Relaxed structures from a DFT study of Re at the Σ19 (116)[1-10] symmetric tilt grain boundary in bcc Mo

They can include metastable forms and reference structures, such as a clean host or a free molecule. Learned potentials proposed many of the starting structures, and made any amorphous part.

A periodic cell (Mo107Re), relaxed in r2SCAN with the first 14 atoms held:
108
Lattice="4.4559 6.867 0 -4.4559 6.867 0 0 0 28.1963" pbc="T T T"
Mo 1.114 2.808 0.49
Mo -1.114 4.983 0.503
Mo 1.114 9.675 0.49
Mo -1.114 11.85 0.503
Mo -3.342 7.111 1.03
Mo 1.114 7.111 1.03
Mo -1.114 2.448 1.872
Mo -1.114 9.315 1.872
Mo -1.114 6.894 26.593
Mo 3.342 6.894 26.593
Mo 1.114 4.845 27.133
Mo 1.114 11.712 27.133
Mo -1.114 2.544 27.307
Mo -1.114 9.411 27.307
Mo 1.114 4.702 2.202
Mo 1.114 11.569 2.202
Mo -1.115 6.807 2.641
Mo 3.341 6.807 2.642
Mo 1.113 2.083 3.32
Mo 1.113 8.95 3.32
Mo -1.115 4.297 3.739
Mo -1.115 11.164 3.739
Mo -3.344 6.451 4.229
Mo 1.113 6.451 4.229
Mo -1.115 1.741 4.808
Mo -1.115 8.608 4.808
Mo 1.114 3.926 5.282
Mo 1.113 10.793 5.282
Mo -1.115 6.097 5.766
Mo 3.341 6.097 5.768
Mo -3.343 8.252 6.315
Mo 1.113 8.252 6.315
Mo -1.115 3.558 6.818
Mo -1.115 10.426 6.819
Mo -3.343 5.732 7.312
Mo 1.112 5.732 7.312
Mo -1.115 7.886 7.86
Mo 3.341 7.884 7.862
Mo 1.112 3.195 8.351
Mo 1.113 10.062 8.351
Mo -1.115 5.37 8.841
Mo 3.341 5.368 8.848
Mo -3.344 7.535 9.378
Mo 1.114 7.535 9.378
Mo -1.115 2.83 9.901
Mo -1.115 9.697 9.902
Mo 1.11 5.032 10.337
Mo 1.114 11.899 10.337
Mo -1.115 7.175 10.943
Mo 3.341 7.172 10.953
Mo 1.115 2.446 11.428
Mo 1.111 9.312 11.428
Mo -1.116 4.688 11.828
Mo -1.116 11.55 11.848
Mo -3.337 6.846 12.497
Mo 1.106 6.847 12.497
Mo -1.116 2.025 13.037
Mo -1.116 8.885 13.036
Mo 1.126 4.333 13.221
Mo 1.099 11.2 13.22
Mo 1.115 1.888 14.603
Mo -1.115 4.06 14.584
Mo 1.112 8.755 14.603
Re -1.115 10.914 14.607
Mo -1.116 6.622 15.128
Mo 3.34 6.597 15.083
Mo 1.114 4.418 15.967
Mo 1.111 11.285 15.967
Mo -1.115 2.171 16.296
Mo -1.115 9.021 16.297
Mo -3.347 6.925 16.729
Mo 1.116 6.925 16.729
Mo -1.115 4.783 17.418
Mo -1.115 11.646 17.407
Mo 1.113 2.568 17.831
Mo 1.112 9.435 17.831
Mo -1.115 7.276 18.333
Mo 3.34 7.281 18.313
Mo 1.114 5.123 18.899
Mo 1.113 11.99 18.899
Mo -1.114 2.94 19.378
Mo -1.114 9.804 19.374
Mo -3.344 7.634 19.86
Mo 1.115 7.634 19.86
Mo -1.115 5.482 20.41
Mo 3.341 5.479 20.404
Mo 1.113 3.308 20.911
Mo 1.114 10.175 20.911
Mo -1.115 8.002 21.406
Mo 3.341 8 21.403
Mo -3.342 5.849 21.954
Mo 1.113 5.848 21.954
Mo -1.114 3.673 22.444
Mo -1.114 10.541 22.443
Mo -3.342 8.366 22.938
Mo 1.114 8.367 22.938
Mo -1.114 6.201 23.472
Mo 3.342 6.2 23.471
Mo 1.114 4.039 23.993
Mo 1.114 10.906 23.993
Mo -1.114 1.835 24.426
Mo -1.114 8.702 24.426
Mo -3.342 6.561 25.044
Mo 1.115 6.561 25.044
Mo -1.113 4.427 25.522
Mo -1.113 11.294 25.522
Mo 1.114 2.184 25.927
Mo 1.114 9.051 25.927

A periodic cell (Mo107Re), relaxed in r2SCAN with the first 14 atoms held:
108
Lattice="4.4559 6.867 0 -4.4559 6.867 0 0 0 28.1963" pbc="T T T"
Mo 1.114 2.808 0.49
Mo -1.114 4.983 0.503
Mo 1.114 9.675 0.49
Mo -1.114 11.85 0.503
Mo -3.342 7.111 1.03
Mo 1.114 7.111 1.03
Mo -1.114 2.448 1.872
Mo -1.114 9.315 1.872
Mo -1.114 6.894 26.593
Mo 3.342 6.894 26.593
Mo 1.114 4.845 27.133
Mo 1.114 11.712 27.133
Mo -1.114 2.544 27.307
Mo -1.114 9.411 27.307
Mo 1.114 4.695 2.202
Mo 1.114 11.562 2.201
Mo -1.114 6.799 2.641
Mo 3.341 6.799 2.641
Mo 1.114 2.068 3.316
Mo 1.114 8.935 3.317
Mo -1.114 4.282 3.738
Mo -1.114 11.149 3.738
Mo -3.342 6.433 4.228
Mo 1.114 6.433 4.229
Mo -1.113 1.718 4.805
Mo -1.113 8.585 4.805
Mo 1.115 3.902 5.28
Mo 1.115 10.768 5.279
Mo -1.114 6.07 5.765
Mo 3.343 6.07 5.765
Mo -3.341 8.221 6.31
Mo 1.114 8.219 6.315
Mo -1.113 3.524 6.815
Mo -1.113 10.391 6.815
Mo -3.341 5.697 7.306
Mo 1.115 5.694 7.312
Mo -1.111 7.844 7.859
Mo 3.341 7.844 7.859
Mo 1.114 3.148 8.348
Mo 1.114 10.018 8.344
Mo -1.113 5.325 8.836
Mo 3.342 5.325 8.836
Mo -3.34 7.481 9.366
Mo 1.116 7.485 9.387
Mo -1.112 2.775 9.895
Mo -1.113 9.642 9.895
Mo 1.115 4.979 10.323
Mo 1.115 11.851 10.314
Mo -1.107 7.116 10.962
Mo 3.338 7.116 10.962
Mo 1.115 2.363 11.419
Mo 1.115 9.247 11.423
Mo -1.117 4.62 11.805
Mo -1.11 11.486 11.805
Mo -3.341 6.789 12.508
Mo 1.115 6.758 12.549
Mo -1.118 1.989 13.063
Re 1.115 4.225 13.15
Mo -1.109 8.856 13.063
Mo 1.115 11.122 13.186
Mo 1.116 1.92 14.611
Mo -1.1 4.137 14.559
Mo 1.115 8.795 14.617
Mo -1.125 11.004 14.559
Mo -1.131 6.691 15.167
Mo 3.359 6.691 15.167
Mo 1.115 4.49 15.925
Mo 1.115 11.348 15.954
Mo -1.111 2.24 16.295
Mo -1.115 9.107 16.295
Mo -3.341 6.989 16.746
Mo 1.114 6.988 16.742
Mo -1.114 4.843 17.406
Mo -1.113 11.71 17.406
Mo 1.114 2.631 17.823
Mo 1.114 9.495 17.828
Mo -1.113 7.338 18.33
Mo 3.341 7.338 18.33
Mo -3.341 5.175 18.9
Mo 1.114 5.174 18.89
Mo -1.113 2.99 19.374
Mo -1.113 9.857 19.374
Mo -3.341 7.682 19.861
Mo 1.115 7.682 19.86
Mo -1.113 5.524 20.409
Mo 3.342 5.524 20.409
Mo 1.115 3.348 20.908
Mo 1.115 10.215 20.909
Mo -1.114 8.04 21.406
Mo 3.342 8.04 21.406
Mo -3.341 5.883 21.955
Mo 1.115 5.883 21.952
Mo -1.113 3.705 22.443
Mo -1.114 10.572 22.443
Mo -3.341 8.396 22.936
Mo 1.115 8.396 22.936
Mo -1.113 6.226 23.473
Mo 3.343 6.226 23.473
Mo 1.115 4.061 23.992
Mo 1.115 10.928 23.992
Mo -1.113 1.855 24.426
Mo -1.113 8.722 24.426
Mo -3.341 6.575 25.045
Mo 1.115 6.575 25.044
Mo -1.113 4.438 25.523
Mo -1.113 11.305 25.523
Mo 1.114 2.195 25.926
Mo 1.114 9.062 25.926

A periodic cell (Mo107Re), relaxed in r2SCAN with the first 14 atoms held:
108
Lattice="4.4559 6.867 0 -4.4559 6.867 0 0 0 28.1963" pbc="T T T"
Mo 1.114 2.808 0.49
Mo -1.114 4.983 0.503
Mo 1.114 9.675 0.49
Mo -1.114 11.85 0.503
Mo -3.342 7.111 1.03
Mo 1.114 7.111 1.03
Mo -1.114 2.448 1.872
Mo -1.114 9.315 1.872
Mo -1.114 6.894 26.593
Mo 3.342 6.894 26.593
Mo 1.114 4.845 27.133
Mo 1.114 11.712 27.133
Mo -1.114 2.544 27.307
Mo -1.114 9.411 27.307
Mo 1.114 4.703 2.202
Mo 1.114 11.569 2.202
Mo -1.114 6.809 2.642
Mo 3.342 6.809 2.642
Mo 1.114 2.086 3.321
Mo 1.114 8.953 3.321
Mo -1.114 4.3 3.739
Mo -1.114 11.167 3.739
Mo -3.342 6.454 4.229
Mo 1.113 6.454 4.23
Mo -1.114 1.745 4.809
Mo -1.114 8.612 4.809
Mo 1.114 3.931 5.283
Mo 1.114 10.798 5.283
Mo -1.114 6.102 5.768
Mo 3.342 6.102 5.768
Mo -3.342 8.257 6.316
Mo 1.114 8.258 6.316
Mo -1.114 3.564 6.819
Mo -1.114 10.431 6.819
Mo -3.342 5.739 7.312
Mo 1.114 5.739 7.313
Mo -1.114 7.892 7.862
Mo 3.342 7.892 7.862
Mo 1.114 3.202 8.352
Mo 1.114 10.068 8.351
Mo -1.114 5.375 8.847
Mo 3.342 5.375 8.847
Mo -3.341 7.543 9.38
Mo 1.115 7.543 9.377
Mo -1.113 2.838 9.902
Mo -1.114 9.705 9.902
Mo 1.114 5.041 10.339
Mo 1.114 11.909 10.333
Mo -1.115 7.184 10.948
Mo 3.343 7.184 10.948
Mo 1.115 2.456 11.433
Mo 1.115 9.321 11.427
Mo -1.113 4.697 11.843
Mo -1.116 11.564 11.843
Mo -3.342 6.852 12.499
Mo 1.114 6.855 12.493
Mo -1.113 2.027 13.036
Mo -1.116 8.894 13.036
Mo 1.114 4.35 13.235
Mo 1.114 11.204 13.214
Mo 1.115 1.879 14.604
Mo -1.112 4.042 14.595
Mo 1.115 8.749 14.602
Mo -1.116 10.909 14.595
Mo -1.107 6.608 15.118
Mo 3.333 6.608 15.118
Re 1.114 4.387 15.982
Mo 1.114 11.275 15.972
Mo -1.114 2.152 16.3
Mo -1.114 9.019 16.3
Mo -3.342 6.918 16.733
Mo 1.113 6.904 16.717
Mo -1.116 4.778 17.411
Mo -1.113 11.645 17.41
Mo 1.113 2.563 17.827
Mo 1.113 9.434 17.835
Mo -1.114 7.275 18.32
Mo 3.341 7.275 18.32
Mo 1.114 5.118 18.894
Mo 1.114 11.988 18.909
Mo -1.112 2.934 19.375
Mo -1.116 9.8 19.375
Mo -3.342 7.624 19.87
Mo 1.114 7.628 19.857
Mo -1.114 5.474 20.406
Mo 3.342 5.473 20.406
Mo 1.114 3.303 20.909
Mo 1.114 10.17 20.914
Mo -1.113 7.996 21.405
Mo 3.341 7.996 21.405
Mo -3.342 5.846 21.957
Mo 1.114 5.843 21.951
Mo -1.114 3.669 22.444
Mo -1.114 10.536 22.444
Mo -3.342 8.364 22.94
Mo 1.114 8.362 22.937
Mo -1.113 6.197 23.471
Mo 3.343 6.197 23.471
Mo 1.115 4.037 23.993
Mo 1.114 10.903 23.994
Mo -1.114 1.832 24.427
Mo -1.114 8.699 24.427
Mo -3.341 6.559 25.044
Mo 1.114 6.559 25.043
Mo -1.113 4.425 25.521
Mo -1.113 11.292 25.521
Mo 1.114 2.182 25.928
Mo 1.114 9.049 25.927

A periodic cell (Mo107Re), relaxed in r2SCAN with the first 14 atoms held:
108
Lattice="4.4559 6.867 0 -4.4559 6.867 0 0 0 28.1963" pbc="T T T"
Mo 1.114 2.808 0.49
Mo -1.114 4.983 0.503
Mo 1.114 9.675 0.49
Mo -1.114 11.85 0.503
Mo -3.342 7.111 1.03
Mo 1.114 7.111 1.03
Mo -1.114 2.448 1.872
Mo -1.114 9.315 1.872
Mo -1.114 6.894 26.593
Mo 3.342 6.894 26.593
Mo 1.114 4.845 27.133
Mo 1.114 11.712 27.133
Mo -1.114 2.544 27.307
Mo -1.114 9.411 27.307
Mo 1.115 4.697 2.202
Mo 1.114 11.564 2.202
Mo -1.114 6.802 2.64
Mo 3.342 6.801 2.64
Mo 1.114 2.073 3.317
Mo 1.114 8.94 3.317
Mo -1.114 4.287 3.737
Mo -1.114 11.154 3.739
Mo -3.342 6.438 4.229
Mo 1.114 6.438 4.229
Mo -1.113 1.725 4.806
Mo -1.113 8.593 4.803
Mo 1.115 3.91 5.281
Mo 1.115 10.777 5.281
Mo -1.113 6.08 5.763
Mo 3.343 6.078 5.769
Mo -3.342 8.231 6.312
Mo 1.116 8.23 6.312
Mo -1.113 3.536 6.813
Mo -1.113 10.401 6.819
Mo -3.341 5.706 7.311
Mo 1.115 5.706 7.311
Mo -1.113 7.853 7.851
Mo 3.343 7.856 7.864
Mo 1.117 3.165 8.348
Mo 1.113 10.032 8.348
Mo -1.112 5.341 8.829
Mo 3.343 5.34 8.842
Mo -3.34 7.503 9.378
Mo 1.116 7.503 9.378
Mo -1.112 2.799 9.894
Mo -1.112 9.664 9.904
Mo 1.115 5.002 10.325
Mo 1.116 11.868 10.325
Mo -1.112 7.135 10.954
Mo 3.344 7.122 10.969
Mo 1.115 2.392 11.421
Mo 1.118 9.259 11.421
Mo -1.112 4.639 11.812
Re -1.113 11.477 11.796
Mo -3.351 6.799 12.504
Mo 1.127 6.799 12.504
Mo -1.113 2.005 13.051
Mo -1.113 8.865 13.051
Mo 1.121 4.272 13.184
Mo 1.11 11.139 13.184
Mo 1.119 1.908 14.605
Mo -1.112 4.103 14.577
Mo 1.113 8.775 14.605
Mo -1.112 10.983 14.563
Mo -1.113 6.658 15.148
Mo 3.342 6.666 15.158
Mo 1.116 4.456 15.951
Mo 1.115 11.323 15.951
Mo -1.113 2.206 16.298
Mo -1.113 9.075 16.29
Mo -3.34 6.961 16.742
Mo 1.114 6.961 16.741
Mo -1.113 4.817 17.415
Mo -1.113 11.683 17.41
Mo 1.115 2.602 17.828
Mo 1.114 9.469 17.828
Mo -1.114 7.314 18.326
Mo 3.342 7.314 18.328
Mo -3.341 5.152 18.898
Mo 1.115 5.152 18.898
Mo -1.113 2.967 19.376
Mo -1.113 9.834 19.375
Mo -3.341 7.661 19.861
Mo 1.115 7.661 19.861
Mo -1.113 5.505 20.41
Mo 3.343 5.505 20.409
Mo 1.115 3.33 20.91
Mo 1.115 10.197 20.91
Mo -1.113 8.023 21.406
Mo 3.342 8.023 21.406
Mo -3.341 5.868 21.954
Mo 1.115 5.868 21.954
Mo -1.113 3.691 22.444
Mo -1.113 10.558 22.444
Mo -3.341 8.383 22.937
Mo 1.115 8.383 22.937
Mo -1.113 6.215 23.473
Mo 3.343 6.215 23.473
Mo 1.115 4.052 23.993
Mo 1.115 10.919 23.993
Mo -1.113 1.846 24.426
Mo -1.113 8.713 24.426
Mo -3.341 6.569 25.045
Mo 1.115 6.569 25.045
Mo -1.113 4.433 25.523
Mo -1.113 11.3 25.522
Mo 1.114 2.191 25.926
Mo 1.114 9.058 25.927

A periodic cell (Mo107Re), relaxed in r2SCAN with the first 14 atoms held:
108
Lattice="4.4559 6.867 0 -4.4559 6.867 0 0 0 28.1963" pbc="T T T"
Mo 1.114 2.808 0.49
Mo -1.114 4.983 0.503
Mo 1.114 9.675 0.49
Mo -1.114 11.85 0.503
Mo -3.342 7.111 1.03
Mo 1.114 7.111 1.03
Mo -1.114 2.448 1.872
Mo -1.114 9.315 1.872
Mo -1.114 6.894 26.593
Mo 3.342 6.894 26.593
Mo 1.114 4.845 27.133
Mo 1.114 11.712 27.133
Mo -1.114 2.544 27.307
Mo -1.114 9.411 27.307
Mo 1.114 4.7 2.201
Mo 1.114 11.567 2.201
Mo -1.114 6.805 2.641
Mo 3.341 6.805 2.641
Mo 1.114 2.079 3.319
Mo 1.114 8.946 3.319
Mo -1.114 4.293 3.738
Mo -1.114 11.16 3.738
Mo -3.343 6.446 4.228
Mo 1.113 6.446 4.228
Mo -1.114 1.735 4.806
Mo -1.114 8.601 4.806
Mo 1.114 3.919 5.28
Mo 1.114 10.786 5.28
Mo -1.114 6.09 5.765
Mo 3.342 6.09 5.765
Mo -3.342 8.243 6.313
Mo 1.114 8.243 6.313
Mo -1.114 3.549 6.816
Mo -1.114 10.416 6.816
Mo -3.342 5.722 7.309
Mo 1.114 5.722 7.309
Mo -1.114 7.873 7.859
Mo 3.342 7.873 7.859
Mo 1.114 3.181 8.348
Mo 1.114 10.049 8.348
Mo -1.114 5.355 8.84
Mo 3.342 5.355 8.84
Mo -3.341 7.52 9.374
Mo 1.114 7.52 9.376
Mo -1.114 2.813 9.897
Mo -1.114 9.68 9.897
Mo 1.114 5.017 10.328
Mo 1.114 11.884 10.328
Mo -1.112 7.157 10.948
Mo 3.341 7.157 10.948
Mo 1.115 2.423 11.425
Mo 1.115 9.289 11.426
Mo -1.114 4.666 11.827
Mo -1.114 11.533 11.828
Mo -3.342 6.821 12.488
Mo 1.114 6.823 12.498
Mo -1.114 2.005 13.045
Mo -1.116 8.872 13.045
Mo 1.114 4.3 13.204
Mo 1.114 11.17 13.207
Mo 1.115 1.864 14.608
Mo -1.112 4.062 14.589
Mo 1.114 8.74 14.606
Mo -1.115 10.929 14.589
Mo -1.147 6.623 15.151
Mo 3.373 6.623 15.151
Mo 1.114 4.436 15.966
Mo 1.114 11.3 15.969
Mo -1.107 2.173 16.306
Mo -1.12 9.04 16.306
Re -3.342 6.937 16.748
Mo 1.113 6.939 16.74
Mo -1.118 4.804 17.415
Mo -1.11 11.671 17.415
Mo 1.113 2.588 17.831
Mo 1.113 9.45 17.834
Mo -1.116 7.298 18.33
Mo 3.342 7.298 18.33
Mo 1.114 5.146 18.903
Mo 1.114 12.006 18.903
Mo -1.113 2.956 19.377
Mo -1.114 9.823 19.377
Mo -3.342 7.648 19.857
Mo 1.114 7.649 19.867
Mo -1.114 5.494 20.411
Mo 3.342 5.494 20.411
Mo 1.114 3.32 20.911
Mo 1.114 10.185 20.916
Mo -1.114 8.012 21.406
Mo 3.342 8.012 21.406
Mo -3.342 5.859 21.955
Mo 1.114 5.859 21.957
Mo -1.113 3.683 22.446
Mo -1.114 10.55 22.446
Mo -3.342 8.375 22.936
Mo 1.114 8.376 22.939
Mo -1.113 6.208 23.473
Mo 3.343 6.208 23.473
Mo 1.115 4.045 23.994
Mo 1.115 10.913 23.995
Mo -1.113 1.841 24.427
Mo -1.114 8.708 24.427
Mo -3.341 6.565 25.045
Mo 1.115 6.566 25.046
Mo -1.113 4.43 25.523
Mo -1.113 11.297 25.523
Mo 1.114 2.187 25.926
Mo 1.114 9.054 25.927

A periodic cell (Mo107Re), relaxed in r2SCAN with the first 14 atoms held:
108
Lattice="4.4559 6.867 0 -4.4559 6.867 0 0 0 28.1963" pbc="T T T"
Mo 1.114 2.808 0.49
Mo -1.114 4.983 0.503
Mo 1.114 9.675 0.49
Mo -1.114 11.85 0.503
Mo -3.342 7.111 1.03
Mo 1.114 7.111 1.03
Mo -1.114 2.448 1.872
Mo -1.114 9.315 1.872
Mo -1.114 6.894 26.593
Mo 3.342 6.894 26.593
Mo 1.114 4.845 27.133
Mo 1.114 11.712 27.133
Mo -1.114 2.544 27.307
Mo -1.114 9.411 27.307
Mo 1.114 4.702 2.201
Mo 1.114 11.569 2.201
Mo -1.115 6.807 2.64
Mo 3.341 6.807 2.64
Mo 1.114 2.083 3.318
Mo 1.113 8.95 3.318
Mo -1.115 4.298 3.737
Mo -1.115 11.164 3.737
Mo -3.343 6.451 4.228
Mo 1.113 6.451 4.228
Mo -1.114 1.742 4.805
Mo -1.114 8.608 4.809
Mo 1.114 3.926 5.28
Mo 1.114 10.793 5.28
Mo -1.114 6.097 5.766
Mo 3.342 6.097 5.763
Mo -3.342 8.251 6.314
Mo 1.113 8.251 6.314
Mo -1.115 3.556 6.813
Mo -1.115 10.425 6.818
Mo -3.342 5.733 7.309
Mo 1.113 5.732 7.309
Mo -1.115 7.883 7.867
Mo 3.341 7.884 7.855
Mo 1.113 3.194 8.349
Mo 1.113 10.061 8.349
Mo -1.115 5.368 8.839
Mo 3.341 5.373 8.838
Mo -3.341 7.534 9.372
Mo 1.113 7.534 9.372
Mo -1.114 2.826 9.897
Mo -1.114 9.697 9.901
Mo 1.11 5.034 10.326
Mo 1.117 11.901 10.326
Re -1.114 7.166 10.94
Mo 3.342 7.169 10.946
Mo 1.119 2.431 11.42
Mo 1.108 9.298 11.419
Mo -1.115 4.682 11.823
Mo -1.115 11.551 11.827
Mo -3.321 6.832 12.483
Mo 1.092 6.832 12.483
Mo -1.115 2.003 13.039
Mo -1.115 8.866 13.041
Mo 1.113 4.313 13.201
Mo 1.113 11.18 13.201
Mo 1.116 1.879 14.6
Mo -1.114 4.057 14.582
Mo 1.112 8.746 14.599
Mo -1.114 10.931 14.582
Mo -1.115 6.618 15.149
Mo 3.341 6.622 15.134
Mo 1.114 4.417 15.964
Mo 1.113 11.284 15.964
Mo -1.114 2.167 16.298
Mo -1.114 9.034 16.298
Mo -3.343 6.926 16.739
Mo 1.113 6.926 16.739
Mo -1.115 4.784 17.415
Mo -1.115 11.651 17.415
Mo 1.113 2.571 17.833
Mo 1.113 9.438 17.833
Mo -1.115 7.284 18.327
Mo 3.341 7.284 18.326
Mo 1.114 5.126 18.902
Mo 1.114 11.993 18.902
Mo -1.114 2.942 19.378
Mo -1.114 9.809 19.378
Mo -3.342 7.637 19.863
Mo 1.114 7.637 19.863
Mo -1.114 5.483 20.411
Mo 3.342 5.483 20.411
Mo 1.114 3.31 20.913
Mo 1.114 10.177 20.913
Mo -1.114 8.003 21.407
Mo 3.341 8.003 21.407
Mo -3.342 5.85 21.956
Mo 1.114 5.85 21.956
Mo -1.114 3.675 22.445
Mo -1.114 10.541 22.445
Mo -3.342 8.368 22.939
Mo 1.114 8.368 22.939
Mo -1.113 6.202 23.473
Mo 3.343 6.202 23.473
Mo 1.114 4.04 23.994
Mo 1.115 10.907 23.994
Mo -1.114 1.836 24.427
Mo -1.114 8.703 24.427
Mo -3.341 6.562 25.045
Mo 1.114 6.561 25.045
Mo -1.113 4.427 25.523
Mo -1.113 11.294 25.523
Mo 1.114 2.185 25.928
Mo 1.114 9.051 25.928

A periodic cell (Mo107Re), relaxed in r2SCAN with the first 14 atoms held:
108
Lattice="4.4559 6.867 0 -4.4559 6.867 0 0 0 28.1963" pbc="T T T"
Mo 1.114 2.808 0.49
Mo -1.114 4.983 0.503
Mo 1.114 9.675 0.49
Mo -1.114 11.85 0.503
Mo -3.342 7.111 1.03
Mo 1.114 7.111 1.03
Mo -1.114 2.448 1.872
Mo -1.114 9.315 1.872
Mo -1.114 6.894 26.593
Mo 3.342 6.894 26.593
Mo 1.114 4.845 27.133
Mo 1.114 11.712 27.133
Mo -1.114 2.544 27.307
Mo -1.114 9.411 27.307
Mo 1.114 4.687 2.201
Mo 1.114 11.554 2.201
Mo -1.115 6.789 2.639
Mo 3.341 6.788 2.638
Mo 1.113 2.049 3.314
Mo 1.114 8.916 3.314
Mo -1.115 4.263 3.738
Mo -1.115 11.13 3.737
Mo -3.343 6.41 4.228
Mo 1.113 6.41 4.228
Mo -1.114 8.556 4.801
Mo 3.342 8.556 4.801
Mo 1.114 3.869 5.277
Mo 1.114 10.736 5.277
Mo -1.114 6.036 5.761
Mo 3.341 6.036 5.76
Mo -3.343 8.18 6.311
Mo 1.114 8.18 6.311
Mo -1.114 3.481 6.811
Mo -1.114 10.348 6.81
Mo -3.342 5.651 7.304
Mo 1.113 5.65 7.304
Mo -1.114 7.793 7.857
Mo 3.342 7.794 7.855
Mo 1.113 3.095 8.341
Mo 1.114 9.962 8.341
Mo -1.114 5.272 8.823
Mo 3.342 5.271 8.82
Mo -3.34 7.421 9.38
Mo 1.113 7.421 9.38
Mo -1.114 2.704 9.889
Mo -1.114 9.571 9.884
Mo 1.113 4.915 10.308
Mo 1.115 11.782 10.308
Mo -1.113 7.043 10.97
Mo 3.342 7.036 10.956
Mo 1.11 2.278 11.416
Mo 1.118 9.145 11.416
Mo -1.114 4.536 11.771
Mo -1.114 11.385 11.761
Mo -3.36 6.704 12.549
Mo 1.133 6.704 12.549
Mo -1.114 1.909 13.121
Mo 1.106 4.139 13.143
Mo -1.114 8.807 13.089
Mo 1.121 11.006 13.143
Mo -1.114 4.224 14.542
Mo -1.114 11.156 14.526
Mo 1.116 1.973 14.649
Mo 1.113 8.84 14.649
Mo -1.115 6.767 15.203
Re 3.341 6.798 15.25
Mo 1.12 4.583 15.911
Mo 1.109 11.45 15.911
Mo -1.114 2.351 16.307
Mo -1.114 9.202 16.284
Mo -3.352 7.072 16.745
Mo 1.124 7.072 16.745
Mo -1.114 4.933 17.399
Mo -1.114 11.787 17.402
Mo 1.115 2.713 17.821
Mo 1.112 9.58 17.821
Mo -1.115 7.416 18.338
Mo 3.341 7.413 18.338
Mo -3.342 5.241 18.886
Mo 1.113 5.241 18.886
Mo -1.114 3.057 19.374
Mo -1.114 9.921 19.375
Mo -3.341 7.742 19.857
Mo 1.113 7.742 19.857
Mo -1.114 5.581 20.409
Mo 3.342 5.581 20.405
Mo 1.115 3.402 20.907
Mo 1.113 10.269 20.907
Mo -1.114 8.091 21.408
Mo 3.342 8.091 21.405
Mo -3.342 5.929 21.952
Mo 1.114 5.929 21.952
Mo -1.114 3.748 22.442
Mo -1.114 10.614 22.443
Mo -3.341 8.434 22.934
Mo 1.115 8.434 22.934
Mo -1.113 6.259 23.474
Mo 3.343 6.258 23.473
Mo 1.115 4.09 23.991
Mo 1.115 10.957 23.991
Mo -1.114 1.881 24.425
Mo -1.114 8.749 24.425
Mo -3.342 6.594 25.046
Mo 1.114 6.594 25.046
Mo -1.113 4.454 25.523
Mo -1.113 11.321 25.523
Mo 1.113 2.21 25.924
Mo 1.114 9.077 25.924

A slab (Mo107Re), relaxed in r2SCAN with the first 14 atoms held:
108
Lattice="4.4559 6.867 0 -4.4559 6.867 0 0 0 39.98" pbc="T T F"
Mo -1.113 6.954 18.646
Mo 3.343 6.954 18.646
Mo 1.115 4.88 19.193
Mo 1.115 11.747 19.193
Mo -1.113 2.616 19.312
Mo -1.113 9.483 19.312
Mo 1.115 2.745 20.704
Mo -1.113 4.949 20.741
Mo 1.115 9.612 20.704
Mo -1.113 11.816 20.741
Mo -3.341 7.062 21.288
Mo 1.115 7.062 21.288
Mo -1.113 2.389 22.086
Mo -1.113 9.256 22.086
Mo -1.113 4.168 6.501
Mo -1.113 11.035 6.501
Mo 1.115 1.923 7
Mo 1.115 8.79 7
Mo -1.113 6.514 7.424
Mo 3.343 6.514 7.424
Mo 1.115 4.424 7.796
Mo 1.115 11.291 7.796
Mo -1.113 2.306 8.277
Mo -1.113 9.173 8.277
Mo -3.341 6.994 8.816
Mo 1.115 6.994 8.816
Mo -1.113 4.834 9.398
Mo -1.113 11.701 9.398
Mo 1.115 2.667 9.898
Mo 1.115 9.534 9.898
Mo -1.113 7.354 10.407
Mo 3.343 7.354 10.407
Mo -3.341 5.183 10.885
Mo 1.115 5.183 10.885
Mo -1.113 3.004 11.396
Mo -1.113 9.871 11.396
Mo -3.341 7.703 11.908
Mo 1.115 7.703 11.908
Mo -1.113 5.543 12.441
Mo 3.343 5.543 12.441
Mo 1.115 3.382 12.954
Mo 1.115 10.249 12.954
Mo -1.113 8.07 13.437
Mo 3.343 8.07 13.437
Mo -3.341 5.912 13.975
Mo 1.115 5.912 13.975
Mo -1.113 3.739 14.47
Mo -1.113 10.606 14.47
Mo -3.341 8.427 14.96
Mo 1.115 8.427 14.96
Mo -1.113 6.262 15.511
Mo 3.343 6.262 15.511
Mo 1.115 4.109 16.024
Mo 1.115 10.976 16.024
Mo -1.113 1.897 16.449
Mo -1.113 8.764 16.449
Mo -3.341 6.625 17.088
Mo 1.115 6.625 17.088
Mo -1.113 4.499 17.547
Mo -1.113 11.366 17.547
Mo 1.115 2.257 17.934
Mo 1.115 9.124 17.934
Mo 1.115 4.636 22.432
Mo 1.115 11.503 22.432
Mo -1.113 6.748 22.877
Mo 3.343 6.748 22.875
Mo 1.115 2.02 23.544
Mo 1.115 8.887 23.544
Mo -1.113 4.236 23.96
Mo -1.113 11.103 23.961
Mo -3.341 6.386 24.459
Mo 1.115 6.386 24.459
Mo -1.113 8.544 25.036
Mo 3.343 8.544 25.032
Mo 1.115 3.863 25.512
Mo 1.115 10.73 25.512
Mo -1.113 6.034 26.005
Mo 3.343 6.035 26.002
Mo -3.341 8.193 26.547
Mo 1.115 8.193 26.547
Mo -1.113 3.503 27.026
Mo -1.113 10.371 27.032
Mo -3.341 5.666 27.538
Mo 1.115 5.666 27.537
Mo -1.113 7.825 28.084
Mo 3.343 7.827 28.074
Mo 1.115 3.128 28.585
Mo 1.115 9.995 28.585
Mo -1.113 5.305 29.097
Mo 3.343 5.309 29.097
Mo -3.339 7.479 29.573
Mo 1.113 7.479 29.573
Mo -1.113 2.792 30.085
Mo -1.113 9.657 30.088
Mo 1.113 4.959 30.579
Mo 1.117 11.826 30.579
Re -1.113 7.116 31.164
Mo 3.343 7.118 31.171
Mo 1.113 2.431 31.704
Mo 1.117 9.298 31.704
Mo -1.113 4.567 32.175
Mo -1.113 11.422 32.184
Mo -3.321 6.648 32.552
Mo 1.095 6.647 32.552
Mo -1.113 2.015 32.976
Mo -1.113 8.878 32.972
Mo 1.111 4.299 33.472
Mo 1.119 11.166 33.472
